Relaxed crystal structures

TlIn5S7 (P21/m), relaxed in r2SCAN:
{"group": "P2_1/m", "cell": {"a": 9.16, "b": 3.91, "c": 17.581, "beta": 102.28}, "sites": [["Tl", "2e", 0.0254, 0.25, 0.2244], ["In", "2e", 0.1719, 0.25, 0.0322], ["In", "2e", 0.433, 0.25, 0.3804], ["In", "2e", 0.4742, 0.25, 0.8984], ["In", "2e", 0.6806, 0.25, 0.3123], ["In", "2e", 0.8551, 0.25, 0.5454], ["S", "2e", 0.2642, 0.25, 0.7704], ["S", "2e", 0.335, 0.25, 0.5052], ["S", "2e", 0.386, 0.25, 0.1496], ["S", "2e", 0.6695, 0.25, 0.0332], ["S", "2e", 0.7444, 0.25, 0.6707], ["S", "2e", 0.9421, 0.25, 0.4108], ["S", "2e", 0.9639, 0.25, 0.9122]]}

KIn5S7 (P21/m), relaxed in r2SCAN:
{"group": "P2_1/m", "cell": {"a": 9.144, "b": 3.907, "c": 17.613, "beta": 102.68}, "sites": [["K", "2e", 0.0173, 0.25, 0.2241], ["In", "2e", 0.1696, 0.25, 0.0337], ["In", "2e", 0.4272, 0.25, 0.3788], ["In", "2e", 0.4721, 0.25, 0.8996], ["In", "2e", 0.676, 0.25, 0.3121], ["In", "2e", 0.8558, 0.25, 0.545], ["S", "2e", 0.2634, 0.25, 0.769], ["S", "2e", 0.335, 0.25, 0.5047], ["S", "2e", 0.3887, 0.25, 0.1491], ["S", "2e", 0.671, 0.25, 0.034], ["S", "2e", 0.751, 0.25, 0.6715], ["S", "2e", 0.9404, 0.25, 0.4103], ["S", "2e", 0.9649, 0.25, 0.9119]]}

KInS2 (P63/mmc), relaxed in r2SCAN:
{"group": "P6_3/mmc", "cell": {"a": 3.892, "c": 14.636}, "sites": [["K", "2c", "1/3", "2/3", 0.25], ["In", "2a", 0, 0, 0], ["S", "4f", "1/3", "2/3", 0.5978]]}
